Relaxed surfaces of Pd3Se (Cmcm)

Miller indices refer to the conventional cell with roughly a = 7.8 Å, b = 5.7 Å, c = 6.1 Å. A slab's termination, or an adsorbate's site, needn't be the most stable one. Unless it was free, the lattice is the bulk crystal's, which may come from another functional.

A (111) slab (18 Pd and 6 Se atoms), relaxed in r2SCAN with the first 12 atoms held:
24
Lattice="4.7524 0 0 1.4726 7.6745 0 0 0 24.708" pbc="T T F"
Se 2.076 3.6 6.332
Pd 3.995 6.935 6.681
Pd 4.47 4.247 6.977
Pd 0.843 1.583 7.096
Pd 1.973 5.499 7.817
Se 4.141 0.011 8.236
Pd 3.161 2.35 8.299
Pd 3.294 7.65 9.204
Pd 0.817 3.276 9.542
Pd 3.28 4.861 10.001
Pd 5.743 6.445 10.459
Pd 3.105 2.223 10.988
Se 0.699 1.779 11.479
Pd 3.244 7.33 11.889
Se 4.335 5.198 12.12
Pd 1.939 4.751 12.518
Pd 4.036 0.56 13.219
Pd 1.772 2.22 13.627
Pd 4.165 3.773 14.106
Pd 3.172 7.203 14.615
Pd 1.756 4.831 15.228
Se 5.547 7.04 15.374
Pd 4.894 1.707 15.803
Se 2.607 2.65 15.884

A (111) slab (18 Pd and 6 Se atoms), relaxed in r2SCAN with the first 12 atoms held:
24
Lattice="4.7524 0 0 1.4726 7.6745 0 0 0 24.708" pbc="T T F"
Se 2.684 2.685 6.309
Pd 4.97 1.73 6.402
Se 5.575 7.084 6.82
Pd 1.814 4.887 6.854
Pd 3.202 7.22 7.628
Pd 4.239 3.847 8.048
Pd 1.841 2.264 8.557
Pd 4.065 0.564 8.994
Pd 1.982 4.838 9.542
Se 4.366 5.234 10.085
Pd 3.28 7.368 10.381
Se 0.722 1.827 10.677
Pd 3.118 2.157 11.141
Pd 5.835 6.29 11.854
Pd 3.441 4.668 12.188
Pd 0.989 3.283 12.732
Pd 3.462 7.457 13.011
Pd 3.361 2.221 13.847
Se 5.789 7.572 14.006
Pd 2.153 5.347 14.407
Pd 1.059 1.469 15.094
Pd 4.632 4.1 15.272
Pd 4.166 6.797 15.545
Se 2.258 3.463 15.901

A (111) slab with OH added as an adsorbate (1 H, 1 O, 36 Pd and 12 Se atoms), relaxed in r2SCAN with the first 24 atoms held:
50
Lattice="-3.2799 7.6745 0 -9.5049 0 0 0 0 24.708" pbc="T T F"
Se -6.821 2.685 6.309
Se -2.068 2.685 6.309
Pd -9.288 1.73 6.402
Pd -4.535 1.73 6.402
Se -8.682 7.084 6.82
Se -3.93 7.084 6.82
Pd -7.691 4.887 6.854
Pd -2.938 4.887 6.854
Pd -11.055 7.22 7.628
Pd -6.302 7.22 7.628
Pd -10.019 3.847 8.048
Pd -5.266 3.847 8.048
Pd -7.664 2.264 8.557
Pd -2.911 2.264 8.557
Pd -5.44 0.564 8.994
Pd -0.688 0.564 8.994
Pd -7.523 4.838 9.542
Pd -2.77 4.838 9.542
Se -9.892 5.234 10.085
Se -5.139 5.234 10.085
Pd -10.977 7.368 10.381
Pd -6.225 7.368 10.381
Se -8.783 1.827 10.677
Se -4.031 1.827 10.677
Pd -1.613 2.368 10.973
Pd -6.37 2.14 11.224
Pd -8.477 6.368 11.817
Pd -3.672 6.339 12.049
Pd -6.149 4.707 12.138
Pd -10.797 4.823 12.295
Pd -3.732 3.432 12.508
Pd -8.561 3.287 12.643
Pd -7.477 0.036 12.989
Pd -6.197 7.336 13.061
Pd -1.333 2.003 13.578
Se -5.226 0.376 13.718
Pd -6.283 2.612 14.026
Pd -7.503 5.207 14.38
Se -4.108 7.373 14.373
Pd -4.702 4.755 14.687
Pd -11.717 5.857 14.669
Pd -3.676 1.936 14.848
Pd -8.588 1.305 15.075
Pd -9.893 3.949 15.083
Pd -9.416 6.844 15.525
Pd -5.995 7.18 15.788
Se -7.636 3.376 15.918
Se -2.709 3.857 15.951
O -7.78 7.073 16.888
H -4.624 0.253 17.319

A (111) slab with OH added as an adsorbate (1 H, 1 O, 36 Pd and 12 Se atoms), relaxed in r2SCAN with the first 24 atoms held:
50
Lattice="-3.2799 7.6745 0 -9.5049 0 0 0 0 24.708" pbc="T T F"
Se -7.429 3.6 6.332
Se -2.677 3.6 6.332
Pd -10.262 6.935 6.681
Pd -5.51 6.935 6.681
Pd -9.787 4.247 6.977
Pd -5.035 4.247 6.977
Pd -8.662 1.583 7.096
Pd -3.91 1.583 7.096
Pd -7.532 5.499 7.817
Pd -2.78 5.499 7.817
Se -5.364 0.011 8.236
Se -0.612 0.011 8.236
Pd -6.343 2.35 8.299
Pd -1.591 2.35 8.299
Pd -10.963 7.65 9.204
Pd -6.211 7.65 9.204
Pd -8.688 3.276 9.542
Pd -3.935 3.276 9.542
Pd -10.977 4.861 10.001
Pd -6.225 4.861 10.001
Pd -8.515 6.445 10.459
Pd -3.762 6.445 10.459
Pd -6.4 2.223 10.988
Pd -1.647 2.223 10.988
Se -4.037 1.926 11.605
Se -8.781 2.017 11.688
Pd -6.282 7.408 11.846
Pd -11.084 7.481 11.856
Se -9.968 5.349 12.102
Se -5.192 5.265 12.083
Pd -2.817 4.806 12.625
Pd -7.596 4.934 12.624
Pd -0.75 0.45 13.209
Pd -5.443 0.485 13.169
Pd -2.957 2.286 13.792
Pd -7.399 2.436 13.776
Pd -9.989 3.888 14.077
Pd -5.255 4.45 14.284
Pd -10.991 7.148 14.521
Pd -6.406 7.237 14.581
Pd -7.812 4.955 15.38
Pd -2.771 5.025 15.442
Se -4.137 7.014 15.444
Pd -9.247 1.488 15.495
Se -8.755 7.206 15.461
Pd -5.086 1.919 15.626
Se -1.797 2.795 15.854
Se -7.328 2.772 16.271
O -4.496 3.867 16.308
H -5.106 4.315 16.911

A (111) slab (36 Pd and 12 Se atoms), relaxed in r2SCAN with the first 24 atoms held:
48
Lattice="-3.2799 7.6745 0 -9.5049 0 0 0 0 24.708" pbc="T T F"
Se -6.821 2.685 6.309
Se -2.068 2.685 6.309
Pd -9.288 1.73 6.402
Pd -4.535 1.73 6.402
Se -8.682 7.084 6.82
Se -3.93 7.084 6.82
Pd -7.691 4.887 6.854
Pd -2.938 4.887 6.854
Pd -11.055 7.22 7.628
Pd -6.302 7.22 7.628
Pd -10.019 3.847 8.048
Pd -5.266 3.847 8.048
Pd -7.664 2.264 8.557
Pd -2.911 2.264 8.557
Pd -5.44 0.564 8.994
Pd -0.688 0.564 8.994
Pd -7.523 4.838 9.542
Pd -2.77 4.838 9.542
Se -9.892 5.234 10.085
Se -5.139 5.234 10.085
Pd -10.977 7.368 10.381
Pd -6.225 7.368 10.381
Se -8.783 1.827 10.677
Se -4.031 1.827 10.677
Pd -6.371 2.12 11.248
Pd -1.631 2.247 11.241
Pd -3.766 6.597 11.825
Pd -8.556 6.555 11.851
Pd -3.824 3.81 12.089
Pd -6.398 4.697 12.071
Pd -10.855 4.97 12.27
Pd -8.718 3.28 12.581
Pd -7.725 0.26 12.97
Pd -6.114 7.193 13.121
Pd -0.742 1.262 13.636
Se -5.177 0.509 13.739
Pd -6.492 2.541 14.131
Pd -3.285 2.155 14.165
Pd -7.74 5.07 14.382
Pd -4.992 4.76 14.476
Pd -2.596 5.966 14.473
Pd -10.266 3.891 14.803
Pd -9.676 6.725 15.151
Se -4.644 7.201 15.21
Pd -8.408 0.879 15.524
Se -3.011 3.931 15.733
Pd -7.059 7.458 15.659
Se -8.129 3.235 15.865

A (111) slab with O2H added as an adsorbate (1 H, 2 O, 36 Pd and 12 Se atoms), relaxed in r2SCAN with the first 24 atoms held:
51
Lattice="-3.2799 7.6745 0 -9.5049 0 0 0 0 24.708" pbc="T T F"
Se -6.821 2.685 6.309
Se -2.068 2.685 6.309
Pd -9.288 1.73 6.402
Pd -4.535 1.73 6.402
Se -8.682 7.084 6.82
Se -3.93 7.084 6.82
Pd -7.691 4.887 6.854
Pd -2.938 4.887 6.854
Pd -11.055 7.22 7.628
Pd -6.302 7.22 7.628
Pd -10.019 3.847 8.048
Pd -5.266 3.847 8.048
Pd -7.664 2.264 8.557
Pd -2.911 2.264 8.557
Pd -5.44 0.564 8.994
Pd -0.688 0.564 8.994
Pd -7.523 4.838 9.542
Pd -2.77 4.838 9.542
Se -9.892 5.234 10.085
Se -5.139 5.234 10.085
Pd -10.977 7.368 10.381
Pd -6.225 7.368 10.381
Se -8.783 1.827 10.677
Se -4.031 1.827 10.677
Pd -6.387 2.168 11.127
Pd -1.637 2.136 11.164
Pd -8.433 6.29 11.811
Pd -3.682 6.298 11.902
Pd -10.832 4.662 12.175
Pd -6.073 4.693 12.177
Pd -8.535 3.295 12.705
Pd -3.772 3.302 12.748
Pd -10.776 7.425 13.034
Pd -6.11 7.504 13.021
Pd -6.174 2.299 13.828
Pd -1.467 2.204 13.879
Se -8.484 7.668 13.868
Se -3.831 7.471 14.125
Pd -7.382 5.36 14.369
Pd -2.519 5.38 14.424
Pd -8.497 1.439 15.008
Pd -3.825 1.574 15.169
Pd -9.632 4.053 15.244
Pd -4.891 4.277 15.225
Pd -9.922 6.774 15.547
Pd -5.573 7.033 15.682
Se -7.249 3.433 15.838
Se -2.527 3.511 15.911
O -7.052 7.52 17.003
O -8.315 6.81 17.184
H -8.014 5.899 17.328

A (111) slab with O2H added as an adsorbate (1 H, 2 O, 36 Pd and 12 Se atoms), relaxed in r2SCAN with the first 24 atoms held:
51
Lattice="-3.2799 7.6745 0 -9.5049 0 0 0 0 24.708" pbc="T T F"
Se -6.821 2.685 6.309
Se -2.068 2.685 6.309
Pd -9.288 1.73 6.402
Pd -4.535 1.73 6.402
Se -8.682 7.084 6.82
Se -3.93 7.084 6.82
Pd -7.691 4.887 6.854
Pd -2.938 4.887 6.854
Pd -11.055 7.22 7.628
Pd -6.302 7.22 7.628
Pd -10.019 3.847 8.048
Pd -5.266 3.847 8.048
Pd -7.664 2.264 8.557
Pd -2.911 2.264 8.557
Pd -5.44 0.564 8.994
Pd -0.688 0.564 8.994
Pd -7.523 4.838 9.542
Pd -2.77 4.838 9.542
Se -9.892 5.234 10.085
Se -5.139 5.234 10.085
Pd -10.977 7.368 10.381
Pd -6.225 7.368 10.381
Se -8.783 1.827 10.677
Se -4.031 1.827 10.677
Pd -6.388 2.25 11.028
Pd -1.626 2.176 11.119
Pd -3.7 6.328 11.812
Pd -8.428 6.311 11.938
Pd -10.85 4.706 12.17
Pd -6.051 4.708 12.219
Pd -3.773 3.284 12.66
Pd -8.494 3.39 12.67
Pd -10.869 7.402 13.028
Pd -6.013 7.444 13.078
Pd -6.111 2.08 13.661
Pd -1.421 2.354 13.822
Se -0.417 0.086 13.867
Se -8.667 7.444 14.216
Pd -2.752 5.275 14.34
Pd -7.325 5.409 14.46
Pd -3.749 1.401 15.018
Pd -8.42 1.737 14.968
Pd -5.053 3.943 15.166
Pd -9.702 4.307 15.268
Pd -5.039 6.677 15.518
Pd -10.463 6.986 15.712
Se -2.548 3.395 15.821
Se -7.385 3.624 16.063
O -3.9 6.387 17.16
O -12.096 7.008 17.209
H -9.036 0.257 17.406

A (111) slab (36 Pd and 12 Se atoms), relaxed in r2SCAN with the first 24 atoms held:
48
Lattice="-3.2799 7.6745 0 -9.5049 0 0 0 0 24.708" pbc="T T F"
Se -6.821 2.685 6.309
Se -2.068 2.685 6.309
Pd -9.288 1.73 6.402
Pd -4.535 1.73 6.402
Se -8.682 7.084 6.82
Se -3.93 7.084 6.82
Pd -7.691 4.887 6.854
Pd -2.938 4.887 6.854
Pd -11.055 7.22 7.628
Pd -6.302 7.22 7.628
Pd -10.019 3.847 8.048
Pd -5.266 3.847 8.048
Pd -7.664 2.264 8.557
Pd -2.911 2.264 8.557
Pd -5.44 0.564 8.994
Pd -0.688 0.564 8.994
Pd -7.523 4.838 9.542
Pd -2.77 4.838 9.542
Se -9.892 5.234 10.085
Se -5.139 5.234 10.085
Pd -10.977 7.368 10.381
Pd -6.225 7.368 10.381
Se -8.783 1.827 10.677
Se -4.031 1.827 10.677
Pd -6.386 2.161 11.14
Pd -1.634 2.158 11.138
Pd -8.424 6.29 11.855
Pd -3.669 6.291 11.856
Pd -10.818 4.67 12.186
Pd -6.067 4.672 12.188
Pd -8.52 3.278 12.731
Pd -3.767 3.284 12.727
Pd -10.796 7.463 13.012
Pd -6.044 7.461 13.009
Pd -6.156 2.225 13.85
Pd -1.398 2.216 13.843
Se -8.471 7.568 14.009
Se -3.723 7.564 14.013
Pd -7.355 5.346 14.408
Pd -2.599 5.343 14.405
Pd -8.455 1.458 15.099
Pd -3.7 1.471 15.092
Pd -9.624 4.092 15.263
Pd -4.87 4.104 15.267
Pd -10.097 6.79 15.543
Pd -5.353 6.798 15.545
Se -7.24 3.452 15.892
Se -2.49 3.457 15.898
